Relaxed point defects in In2GeTe (I-42d)

Each is one defect in a periodic cell, named by the atoms that it adds and removes. Nearby atoms may have rearranged, and its site needn't be the most stable one. Unless it was free, the lattice is the bulk crystal's, which may come from another functional.

One Ge vacancy (Ge15In32Te16), relaxed in r2SCAN:
63
Lattice="-12.7886 0 0 0 -12.7886 0 19.1829 19.1829 12.8152" pbc="T T T"
Ge -6.394 -6.394 0
Ge -6.394 0 0.012
Te -9.768 -9.75 0.129
Te -3.02 -3.039 0.129
In -1.362 -8.022 1.526
In 1.362 -4.766 1.526
In -7.783 -1.622 1.539
In -5.006 1.622 1.539
In -7.76 -8.027 1.585
In -5.029 -4.761 1.585
In -0.918 -1.211 1.775
In 0.918 1.211 1.775
Te -3.197 -6.406 3.194
Te 3.197 -6.383 3.194
Ge -6.426 -3.19 3.157
Ge 0.076 -3.209 3.189
Te -3.179 0.034 3.209
Te 3.179 -0.034 3.209
Ge -6.363 3.19 3.157
Ge -0.076 3.209 3.189
In -1.591 -4.495 4.763
In 4.818 -4.52 4.812
In -4.818 -1.869 4.756
In 4.818 1.869 4.756
In -4.818 4.52 4.812
In 1.591 4.495 4.763
In 1.65 -1.931 4.853
In -1.65 1.931 4.853
Ge -3.18 -3.148 6.348
Ge 3.18 3.148 6.348
Te 0 0 6.388
Te 6.394 0 6.408
Te 0 6.394 6.408
Te 6.394 6.394 6.427
Ge 9.542 3.214 6.467
Ge 3.246 9.575 6.467
In 1.875 1.576 8.003
In 4.463 4.745 7.963
In 8.326 8.044 7.963
In 10.914 11.212 8.003
In 8.264 1.576 8.059
In 10.889 4.803 8.052
In 1.9 7.986 8.052
In 4.525 11.213 8.059
Te 6.36 3.215 9.606
Te 12.8 3.198 9.621
Ge 3.185 6.319 9.626
Ge 9.603 6.47 9.626
Te 6.428 9.573 9.606
Te 12.777 9.591 9.621
Ge 3.204 12.82 9.659
Ge 9.584 12.757 9.659
In 7.606 5.476 11.04
In 5.183 7.313 11.04
In 14.422 11.423 11.231
In 11.156 14.154 11.231
In 14.417 5.032 11.289
In 11.161 7.757 11.289
In 8.016 11.4 11.276
In 4.772 14.177 11.276
Te 16.144 9.415 12.687
Te 9.433 16.163 12.687
Ge 6.394 12.789 12.803
